Relaxed surfaces of Zr6In2N (Fm-3m)

Miller indices refer to the conventional cell with roughly a = 9.0 Å. A slab's termination, or an adsorbate's site, needn't be the most stable one. Unless it was free, the lattice is the bulk crystal's, which may come from another functional.

A (100) slab (6 In, 3 N and 18 Zr atoms), relaxed in r2SCAN with the first 9 atoms held:
27
Lattice="6.3684 0 0 0 6.3684 0 0 0 26.2808" pbc="T T F"
Zr 0 0 12.049
In 3.184 0 12.026
In 0 3.184 12.026
Zr 3.184 3.184 12.003
Zr 1.576 1.576 14.278
Zr 4.793 1.576 14.278
N 3.184 3.184 14.278
Zr 1.576 4.793 14.278
Zr 4.793 4.793 14.278
Zr 3.184 3.184 7.536
In 3.184 0 7.595
In 0 3.184 7.595
Zr 0 0 7.666
N 0 0 9.792
Zr 1.634 1.634 9.75
Zr 4.734 1.634 9.75
Zr 1.634 4.734 9.75
Zr 4.734 4.734 9.75
Zr 0 0 16.523
Zr 3.184 3.184 16.531
In 3.184 0 16.555
In 0 3.184 16.555
Zr 1.559 1.559 18.718
Zr 4.81 1.559 18.718
Zr 1.559 4.81 18.718
Zr 4.81 4.81 18.718
N 0 0 18.963

A (111) slab (4 In, 2 N and 12 Zr atoms, net moment 6.9 μB), relaxed in r2SCAN:
18
Lattice="6.3684 0 0 -3.1842 5.5152 0 0 0 22.8262" pbc="T T F"
In 0 0 7.357
Zr -1.569 2.771 7.522
Zr 1.569 2.771 7.522
Zr 0 5.489 7.522
N 0 3.677 8.776
In 3.184 1.838 10.052
Zr 0 1.841 10.153
Zr -1.59 4.595 10.153
Zr 1.59 4.595 10.153
Zr 1.594 0.921 12.673
Zr 4.774 0.921 12.673
Zr 3.184 3.674 12.673
In 0 3.677 12.774
N 3.184 1.838 14.05
Zr 3.184 0.026 15.304
Zr 1.615 2.744 15.304
Zr 4.753 2.744 15.304
In 0 0 15.469

A (311) slab (8 In, 4 N and 24 Zr atoms, net moment 4.4 μB), relaxed in r2SCAN:
36
Lattice="6.3684 0 0 -3.1842 10.5608 0 0 0 24.5181" pbc="T T F"
In 0 9.481 7.592
Zr 3.184 9.733 7.587
Zr 1.541 4.309 7.726
Zr 4.828 4.309 7.726
N 0 5.755 8.196
Zr 3.184 1.749 8.804
In 0 1.912 8.849
Zr -1.609 7.154 8.86
Zr 1.609 7.154 8.86
In 3.184 4.766 10.247
Zr -1.638 10.014 10.184
Zr 1.638 10.014 10.184
Zr 0 4.745 10.338
N 3.184 0.951 10.795
Zr 1.585 2.394 11.569
Zr 4.784 2.394 11.569
Zr 3.184 7.644 11.637
In 0 7.663 11.56
Zr 3.184 0.036 12.881
Zr -1.585 5.287 12.949
Zr 1.585 5.287 12.949
In 0 0.017 12.958
N 3.184 6.729 13.723
Zr 0 2.936 14.18
In 3.184 2.915 14.271
Zr -1.546 8.227 14.334
Zr 1.546 8.227 14.334
Zr 1.609 0.526 15.658
Zr 4.759 0.526 15.658
In 0 5.769 15.669
Zr 3.184 5.932 15.714
N 0 1.925 16.322
Zr 1.541 3.372 16.792
Zr 4.828 3.372 16.792
Zr 0 8.508 16.931
In 3.184 8.76 16.926

A (211) slab (12 In, 6 N and 36 Zr atoms, net moment 9.6 μB), relaxed in r2SCAN:
54
Lattice="6.3684 0 0 0 15.5993 0 0 0 26.0491" pbc="T T F"
Zr 1.533 3.763 7.796
Zr 4.836 3.763 7.796
Zr 3.184 1.126 8.441
In 0 1.169 8.39
N 0 5.125 8.496
In 0 8.92 8.506
Zr 3.184 9.143 8.523
Zr 1.608 6.401 9.361
Zr 4.76 6.401 9.361
Zr 1.624 14.252 9.36
Zr 4.745 14.252 9.36
Zr 0 11.556 10.131
In 3.184 11.678 10.164
N 3.184 15.552 10.259
Zr 0 3.794 10.447
In 3.184 3.811 10.352
Zr 1.633 9.018 11.133
Zr 4.735 9.018 11.133
Zr 1.591 1.249 11.261
Zr 4.777 1.249 11.261
N 0 10.393 11.959
In 0 14.259 12.027
In 0 6.467 12.111
Zr 3.184 14.267 12.145
Zr 3.184 6.442 12.166
Zr 1.586 11.721 12.946
Zr 4.783 11.721 12.946
Zr 1.598 3.879 13.103
Zr 4.77 3.879 13.103
Zr 0 1.333 13.904
In 3.184 9.132 13.938
Zr 0 9.158 13.883
In 3.184 1.34 14.022
N 3.184 5.206 14.09
Zr 1.593 14.35 14.788
Zr 4.776 14.35 14.788
Zr 1.551 6.582 14.916
Zr 4.817 6.582 14.916
Zr 3.184 11.805 15.602
In 0 11.788 15.697
N 0 0.047 15.79
In 0 3.921 15.885
Zr 3.184 4.043 15.918
Zr 1.561 1.347 16.689
Zr 4.808 1.347 16.689
Zr 1.576 9.198 16.689
Zr 4.792 9.198 16.689
Zr 0 6.456 17.526
In 3.184 6.679 17.543
N 3.184 10.475 17.553
Zr 0 14.473 17.608
In 3.184 14.431 17.659
Zr 1.651 11.836 18.253
Zr 4.717 11.836 18.253
